Relaxed structures from a DFT study of Hf(NMe2)4 adsorbed on fluorinated monoclinic HfO2(-111), with 18.3 F per nm²

They can include metastable forms and reference structures, such as a clean host or a free molecule. Learned potentials proposed many of the starting structures, and made any amorphous part.

A slab (C8F48H24Hf37N4O48), relaxed in r2SCAN+rVV10 with the first 48 atoms held:
169
Lattice="11.8704 0 0 -4.9449 11.0328 0 0 0 35" pbc="T T F"
F 9.338 1.95 5.002
F 3.736 5.632 5
F -1.868 9.308 5
F 0.893 5.012 5.549
F 6.496 1.331 5.55
F 7.156 8.689 5.55
F 2.478 2.905 5.79
F 8.741 6.584 5.793
F 3.136 10.257 5.793
F -0.059 2.375 5.91
F 6.208 6.051 5.912
F 0.603 9.726 5.913
F 7.902 3.656 6.112
F 2.297 7.333 6.113
F -3.308 11.009 6.113
F 10.588 0.273 6.436
F 4.982 3.952 6.436
F -0.624 7.63 6.437
O 4.238 0.622 6.831
Hf 9.644 2.478 6.787
O -1.368 4.301 6.831
Hf 4.039 6.155 6.787
O 4.898 7.978 6.832
Hf -1.566 9.832 6.787
Hf 6.326 0.195 7.047
Hf 0.721 3.875 7.045
Hf 6.986 7.552 7.046
Hf 3.796 2.488 7.232
Hf -1.809 6.166 7.234
Hf 4.457 9.844 7.234
F 8.348 0.873 7.5
F 2.743 4.551 7.499
F -2.862 8.229 7.502
Hf 0.484 0.349 7.714
Hf 6.749 4.027 7.713
Hf 1.143 7.705 7.713
F 1.806 2.053 7.871
O 5.873 2.157 7.941
F 8.072 5.729 7.873
O 0.267 5.835 7.941
F 2.467 9.407 7.875
O 6.533 9.512 7.942
O -0.677 2.062 8.205
O 5.588 5.74 8.205
O -0.017 9.419 8.206
O 8.494 3.226 8.455
O 2.889 6.904 8.455
O -2.716 10.583 8.455
O 3.8 2.929 9.187
O -1.799 6.598 9.157
O 4.476 10.267 9.167
O 6.591 0.224 9.483
O 0.973 3.824 9.469
O 7.29 7.54 9.474
O 0.213 0.25 9.822
O 6.489 3.931 9.812
O 0.858 7.635 9.798
Hf 5.459 2 10.119
Hf -0.067 5.632 10.05
Hf 6.179 9.309 10.076
O 4.906 7.757 10.235
O 4.185 0.433 10.26
Hf -0.303 2.318 10.32
O -1.402 4.088 10.262
Hf 5.974 5.973 10.288
Hf 0.373 9.679 10.303
Hf 8.541 3.472 10.495
Hf 2.919 7.151 10.516
Hf -2.686 10.819 10.516
O 9.624 1.676 10.563
O 4.058 5.368 10.556
O -1.568 9.034 10.579
Hf 8.332 0.105 10.684
Hf -2.851 7.462 10.703
Hf 2.741 3.84 10.77
O 1.728 1.855 11.021
O 8.029 5.512 11.028
O 2.406 9.223 10.972
O 1.673 5.599 11.121
O -3.963 9.227 11.341
O 7.229 1.919 11.352
O -1.175 6.473 11.589
O 5.101 10.191 11.609
O 4.47 2.913 11.694
O 0.472 10.086 12.347
O 5.978 6.078 12.399
O -0.282 2.66 12.451
O 3.487 7.585 12.547
O 2.617 0.011 12.602
O 8.894 3.636 12.628
F 0.807 7.571 12.803
O 3.08 10.989 12.838
F 0.164 0.077 12.904
O 2.365 3.594 12.919
O -3.185 7.249 12.881
Hf 1.496 1.774 13.078
Hf 7.787 5.399 13.119
Hf 2.18 9.103 13.105
F 6.416 3.692 13.281
F 6.197 8.534 13.297
F 0.203 5.145 13.385
F 5.551 1.381 13.516
Hf -1.074 6.987 13.472
Hf 5.138 10.602 13.53
Hf 7.658 1.919 13.551
Hf 4.33 3.366 13.702
Hf -3.628 9.26 13.716
Hf 4.831 6.952 13.945
O -1.539 8.865 13.867
O 9.688 1.458 13.953
Hf -0.702 10.706 13.997
Hf -1.376 3.261 14.212
O 3.795 5.25 14.226
F 3.272 1.698 14.311
F -2.167 5.419 14.342
F 3.911 9.282 14.449
F 6.695 5.902 14.725
F 1.052 9.58 14.697
F 0.345 2.091 14.763
Hf 1.768 5.45 14.831
F 2.527 7.324 14.81
F 8.386 3.446 14.877
F -2.907 10.724 14.922
F 6.485 10.163 14.969
F 0.121 6.862 15.132
F 7.359 1.058 15.236
F 8.148 8.14 15.258
F 5.138 3.167 15.445
F -0.139 4.508 15.543
F 2.168 3.606 15.552
F 5.022 7.456 15.783
F 4.474 0.027 15.855
H 9.567 0.776 16.436
H 11.349 0.77 16.515
N 10.455 2.702 16.595
C 10.448 1.255 16.881
H 3.379 2.156 16.962
H 8.368 2.702 17.031
N 1.804 5.577 16.991
H 9.109 4.299 17.061
H 3.606 4.405 17.091
C 9.273 3.248 17.304
H 3.83 6.142 17.35
H 0.347 7.09 17.342
H 2.014 7.668 17.297
H 2.757 0.565 17.382
Hf 0.504 3.661 17.409
C 3.163 5.294 17.535
C 1.368 6.843 17.614
C 2.892 1.587 17.748
H 10.375 1.077 17.96
H -1.456 5.78 17.988
N 1.618 2.172 18.131
H 9.411 3.16 18.388
H 3.571 1.548 18.611
H 3.095 5.144 18.619
H 1.431 6.751 18.702
H 0.815 0.336 18.801
C -1.197 5.545 19.024
N -0.194 4.495 19.102
C 0.982 1.359 19.16
H 0.014 1.771 19.462
H -2.126 5.253 19.532
H -0.837 6.473 19.486
H 1.612 1.304 20.058
H 1.076 3.604 20.521
C 0.262 4.325 20.469
H 0.627 5.278 20.877
H -0.551 3.982 21.124

A slab (C8F48H24Hf37N4O48), relaxed in r2SCAN+rVV10 with the first 48 atoms held:
169
Lattice="11.8704 0 0 -4.9449 11.0328 0 0 0 35" pbc="T T F"
F 9.338 1.95 5.002
F 3.736 5.632 5
F -1.868 9.308 5
F 0.893 5.012 5.549
F 6.496 1.331 5.55
F 7.156 8.689 5.55
F 2.478 2.905 5.79
F 8.741 6.584 5.793
F 3.136 10.257 5.793
F -0.059 2.375 5.91
F 6.208 6.051 5.912
F 0.603 9.726 5.913
F 7.902 3.656 6.112
F 2.297 7.333 6.113
F -3.308 11.009 6.113
F 10.588 0.273 6.436
F 4.982 3.952 6.436
F -0.624 7.63 6.437
O 4.238 0.622 6.831
Hf 9.644 2.478 6.787
O -1.368 4.301 6.831
Hf 4.039 6.155 6.787
O 4.898 7.978 6.832
Hf -1.566 9.832 6.787
Hf 6.326 0.195 7.047
Hf 0.721 3.875 7.045
Hf 6.986 7.552 7.046
Hf 3.796 2.488 7.232
Hf -1.809 6.166 7.234
Hf 4.457 9.844 7.234
F 8.348 0.873 7.5
F 2.743 4.551 7.499
F -2.862 8.229 7.502
Hf 0.484 0.349 7.714
Hf 6.749 4.027 7.713
Hf 1.143 7.705 7.713
F 1.806 2.053 7.871
O 5.873 2.157 7.941
F 8.072 5.729 7.873
O 0.267 5.835 7.941
F 2.467 9.407 7.875
O 6.533 9.512 7.942
O -0.677 2.062 8.205
O 5.588 5.74 8.205
O -0.017 9.419 8.206
O 8.494 3.226 8.455
O 2.889 6.904 8.455
O -2.716 10.583 8.455
O 3.817 2.896 9.194
O -1.798 6.584 9.166
O 4.46 10.265 9.173
O 6.604 0.189 9.519
O 0.978 3.867 9.53
O 7.257 7.554 9.473
O 0.213 0.257 9.818
O 6.481 3.916 9.826
O 0.868 7.597 9.814
Hf 5.471 1.978 10.11
Hf -0.108 5.621 10.082
Hf 6.154 9.331 10.087
O 4.206 0.394 10.287
Hf -0.271 2.319 10.316
O -1.423 4.087 10.281
Hf 5.938 5.982 10.278
O 4.871 7.774 10.266
Hf 0.379 9.65 10.313
O 4.018 5.369 10.376
Hf 8.528 3.445 10.495
Hf 2.936 7.128 10.479
Hf -2.679 10.838 10.501
O 9.627 1.666 10.555
O -1.576 9.026 10.555
Hf 8.348 0.09 10.745
Hf -2.86 7.47 10.685
Hf 2.804 3.804 10.89
O 8 5.533 10.998
O 2.428 9.158 11.044
O 1.753 1.819 11.081
O 1.588 5.585 11.347
O -3.974 9.253 11.328
O 7.245 1.899 11.384
O -1.219 6.491 11.638
O 5.066 10.15 11.635
O 4.442 2.799 11.696
O -0.264 2.65 12.381
O 5.928 6.165 12.389
O 0.443 9.937 12.37
O 8.854 3.71 12.618
O 3.331 7.274 12.593
O -2.318 10.952 12.62
F 0.059 0.029 12.939
O -3.238 7.316 12.864
O 3.02 10.927 12.919
Hf 7.708 5.45 13.048
F 0.71 7.429 12.983
Hf 1.43 1.663 13.187
O 2.197 3.508 13.229
Hf 2.136 9.009 13.16
F 6.434 3.722 13.262
Hf 2.131 5.596 13.423
F 5.592 1.317 13.497
F -0.11 5.049 13.467
F 6.218 8.661 13.46
Hf 7.637 1.918 13.638
Hf 4.307 3.443 13.625
Hf -1.24 6.986 13.581
Hf -3.581 9.338 13.585
Hf 5.046 10.634 13.608
O 9.661 1.525 13.798
Hf -1.397 3.369 13.987
O -1.565 8.904 13.951
Hf -0.665 10.739 13.978
Hf 4.891 7.004 14.126
F 3.328 1.678 14.284
F -2.433 5.472 14.34
O 3.972 5.296 14.398
F 3.928 9.078 14.354
F 6.718 6.05 14.727
F 2.326 7.366 14.721
F 1.068 9.704 14.735
F 0.183 2.194 14.764
F -3.326 11.024 14.777
F 8.476 3.313 14.98
F 8.055 8.427 15.249
F 7.4 0.973 15.282
F 5.96 10.503 15.297
F 5.181 3.164 15.371
F 1.58 4.939 15.398
F -0.481 6.691 15.442
F -0.924 4.109 15.826
F -0.797 10.912 15.875
F 4.984 7.438 15.979
H 2.498 2.93 16.184
H 1.327 1.729 16.721
H 3.616 4.616 16.713
H 0.204 9.107 16.929
C 2.053 2.466 17.053
Hf 0.369 5.476 17.056
H 2.477 8.707 17.224
H -1.016 7.97 17.517
H 2.824 1.96 17.638
H 9.679 3.657 17.55
H 3.097 7.158 17.735
N 0.991 7.294 17.694
C -0.009 8.357 17.693
N 1.313 3.462 17.848
C 3.555 4.59 17.795
C 2.299 7.872 17.915
H 4.071 3.708 18.179
H 4.053 5.478 18.176
N 2.154 4.651 18.267
H 8.647 4.889 18.277
C 9.6 4.353 18.381
N -1.152 5.287 18.423
H -0.009 2.024 18.485
H -0.025 8.874 18.665
H 2.4 8.276 18.936
C 0.654 2.749 18.954
H 9.538 3.771 19.313
H 0.046 3.421 19.547
H 1.378 2.212 19.575
C -1.298 6.113 19.612
H -2.241 6.678 19.592
C 2.144 4.93 19.71
H -0.476 6.819 19.705
H 2.643 5.889 19.834
H 1.13 5.035 20.081
H 2.686 4.165 20.275
H -1.327 5.489 20.521

A slab (F48Hf36O48), relaxed in r2SCAN+rVV10 with the first 48 atoms held:
132
Lattice="11.8704 0 0 -4.9449 11.0328 0 0 0 28" pbc="T T F"
F 9.338 1.95 5.002
F 3.736 5.632 5
F -1.868 9.308 5
F 6.496 1.331 5.55
F 0.893 5.012 5.549
F 7.156 8.689 5.55
F 2.478 2.905 5.79
F 8.741 6.584 5.793
F 3.136 10.257 5.793
F -0.059 2.375 5.91
F 6.208 6.051 5.912
F 0.603 9.726 5.913
F 7.902 3.656 6.112
F 2.297 7.333 6.113
F -3.308 11.009 6.113
F 10.588 0.273 6.436
F 4.982 3.952 6.436
F -0.624 7.63 6.437
O 4.238 0.622 6.831
Hf 9.644 2.478 6.787
O -1.368 4.301 6.831
Hf 4.039 6.155 6.787
O 4.898 7.978 6.832
Hf -1.566 9.832 6.787
Hf 6.326 0.195 7.047
Hf 0.721 3.875 7.045
Hf 6.986 7.552 7.046
Hf 3.796 2.488 7.232
Hf -1.809 6.166 7.234
Hf 4.457 9.844 7.234
F 8.348 0.873 7.5
F 2.743 4.551 7.499
F -2.862 8.229 7.502
Hf 0.484 0.349 7.714
Hf 6.749 4.027 7.713
Hf 1.143 7.705 7.713
F 1.806 2.053 7.871
O 5.873 2.157 7.941
F 8.072 5.729 7.873
O 0.267 5.835 7.941
F 2.467 9.407 7.875
O 6.533 9.512 7.942
O -0.677 2.062 8.205
O 5.588 5.74 8.205
O -0.017 9.419 8.206
O 8.494 3.226 8.455
O 2.889 6.904 8.455
O -2.716 10.583 8.455
O 3.799 2.936 9.195
O -1.797 6.593 9.156
O 4.476 10.275 9.166
O 6.595 0.234 9.491
O 0.987 3.828 9.468
O 7.277 7.542 9.46
O 0.226 0.262 9.821
O 6.483 3.923 9.818
O 0.86 7.623 9.805
Hf 5.473 1.999 10.132
Hf -0.075 5.641 10.068
Hf 6.171 9.309 10.076
O 4.895 7.756 10.233
O 4.197 0.439 10.259
Hf -0.282 2.308 10.292
O -1.392 4.091 10.285
Hf 5.974 5.978 10.284
Hf 0.374 9.679 10.299
O 9.631 1.681 10.548
Hf 8.541 3.466 10.494
O 4.05 5.355 10.539
Hf 2.92 7.141 10.521
O -1.572 9.045 10.546
Hf -2.678 10.822 10.516
Hf 8.339 0.113 10.701
Hf -2.857 7.482 10.693
Hf 2.743 3.825 10.767
O 8.037 5.517 11.002
O 2.4 9.222 10.962
O 1.762 1.864 11.064
O 1.671 5.574 11.168
O -3.966 9.232 11.315
O 7.24 1.924 11.367
O -1.182 6.541 11.589
O 5.089 10.18 11.612
O 4.41 2.894 11.731
O 0.435 10.013 12.35
O -0.253 2.588 12.374
O 5.982 6.105 12.365
O 3.452 7.573 12.543
O 8.904 3.673 12.636
O -2.282 11.027 12.595
O 3.055 10.966 12.849
F 0.16 0.008 12.888
O -3.206 7.276 12.867
F 0.812 7.486 12.88
Hf 1.497 1.653 13.141
Hf 7.768 5.439 13.088
Hf 2.153 9.083 13.09
O 2.24 3.584 13.166
F -0.016 5.01 13.187
F 6.482 3.662 13.292
F 6.172 8.514 13.304
F 5.569 1.317 13.514
Hf -1.103 6.975 13.507
Hf 5.112 10.55 13.549
Hf 7.7 1.884 13.644
Hf 4.396 3.295 13.742
Hf -3.673 9.225 13.767
O 9.731 1.426 13.852
Hf -1.308 3.286 13.96
O 3.868 5.167 14.042
Hf 4.789 6.923 13.972
O -1.572 8.837 13.954
Hf -0.707 10.665 14.039
F -2.236 5.44 14.337
F 3.263 1.697 14.379
F 3.854 9.214 14.447
Hf 1.726 5.204 14.525
F 0.259 1.917 14.718
F 6.669 5.88 14.697
F 1.03 9.518 14.703
F 2.531 7.042 14.819
F -2.968 10.772 14.869
F 8.658 3.256 15.008
F 6.45 10.155 14.989
F 0.142 6.573 15.091
F 7.4 0.94 15.256
F 8.081 8.106 15.28
F 5.306 3.097 15.411
F -0.106 4.152 15.359
F 5.012 7.426 15.782
F 4.424 0.002 15.881
F 2.334 4.282 16.032

The free adsorbate (C8H24HfN4), relaxed in r2SCAN+rVV10:
37
C8H24HfN4
Hf 0.023 -0.013 -0.022
C 2.074 2.041 -0.537
N 0.929 1.404 -1.157
C 0.624 1.967 -2.452
H 2.989 1.914 -1.134
H 1.919 3.122 -0.396
H 2.269 1.612 0.454
H 0.405 3.044 -2.386
H -0.246 1.471 -2.884
H 1.465 1.853 -3.152
C -1.699 -1.665 -1.935
N -1.687 -0.59 -0.964
C -3.018 -0.081 -0.711
H -0.689 -2.052 -2.097
H -2.33 -2.505 -1.607
H -2.087 -1.329 -2.908
H -3.69 -0.866 -0.333
H -3.476 0.325 -1.625
H -2.991 0.717 0.034
C 2.631 -1.834 -0.15
N 1.248 -1.619 0.206
C 0.645 -2.794 0.803
H 3.052 -0.935 -0.605
H 2.742 -2.657 -0.872
H 3.243 -2.089 0.727
H -0.412 -2.614 1.036
H 0.683 -3.662 0.128
H 1.143 -3.084 1.741
C -0.918 2.176 1.876
N -0.448 0.809 1.785
C -0.337 0.193 3.088
H -0.967 2.637 0.885
H -1.923 2.235 2.321
H -0.252 2.797 2.496
H 0.031 -0.832 3.002
H 0.36 0.742 3.74
H -1.306 0.16 3.608
